V3Pd (Cmmm)

The starting structure is a guess, made by putting other elements into another crystal's structure, and relaxing or resizing it with learned potentials.

Method
Structure relaxed by r2SCAN in our DFT code. Relaxed separately: PBEsol (our DFT code).

Computing times, on virtual CPUs of a shared Intel Xeon server
Method | k-points | One run
r2SCAN (our DFT code) | 14×14×4 | 62 s on 1 CPU
PBEsol (our DFT code) | 14×14×4 | 39 s on 1 CPU
SCAN+rVV10 (VASP) | 14×14×4 | not given
MS2 (GPAW) | 14×14×4 | not given
HSE06 (our DFT code) | 11×11×3 | 80 s on 2 CPUs
PBEsol+DMFT (w2dynamics) | 18×18×6 | not given
One run is the wall time to compute the 4-atom cell from scratch, at fixed geometry with those k-points, plus any analysis of its bands, orbitals and charges, which differs between methods. DMFT's k-points and times are for primitive cells, which can have fewer atoms, and one run covers its bands and all the iterations of its loop.

The plasma energy is the unscreened one, from the bands' slopes on the Fermi surface, which was sampled on a fine grid of its own, and not on the k-mesh. It is not the plasmon's energy, which is shifted by transitions between bands. Among metals that have been measured, Drude fits to optical data mostly come within 10% of such values for simple and noble metals. They are up to about 40% lower for transition metals and their compounds, and lower still for strongly correlated ones. The mean over directions is a root mean square. The product ρλ of resistivity and mean free path follows from the Fermi surface alone, which was sampled on a fine grid of its own, and not on the k-mesh. It assumes one mean free path λ for all electrons, and gives neither ρ nor λ by itself. The smaller it is, the less resistivity a thin film's or wire's surfaces add. As a guide to real films it is rough: among metals that have been measured, fits to resistivity against thickness match it for some, and are larger for most, at times tenfold. The mean over directions is a harmonic one.

Structure
The crystal is orthorhombic (Cmmm). Its primitive cell in POSCAR format:
V3Pd
1.0
1.5385 -2.1401 0
1.5385 2.1401 0
0 0 8.2748
V Pd
3 1
Direct
0 0 0
0.5 0.5 0.2408
0.5 0.5 0.7592
0 0 0.5

Stability
At 0 K, PBEsol finds an imaginary vibration in a supercell of 200 atoms, which may only come from too few k-points, though PBEsol in the program Quantum ESPRESSO finds no imaginary vibration at the zone centre.

Properties
Method | Formation energy (eV/atom) | Volume per atom (Å³) | Drude plasma energy (mean over directions), in eV | Resistivity times mean free path, ρλ (mean over directions), in 10⁻¹⁶ Ω m²
r2SCAN | −0.118 | 13.62 | 5.18 | 7.43
PBEsol | −0.117 | 13.34 | 5.15 | 7.24

It has no band gap in r2SCAN, and the states at the Fermi level are mainly V d. It has none in HSE06 either. Dynamical mean-field theory (PBEsol+DMFT in w2dynamics; U = 5.1 eV and J = 0.7 eV on Pd d; U = 4.9 eV and J = 0.64 eV on V d) describes the paramagnet at 600 K. Such results depend on U and J. The paramagnet is a Fermi liquid. It has a mass enhancement of 1.3 and no large unscreened d moment.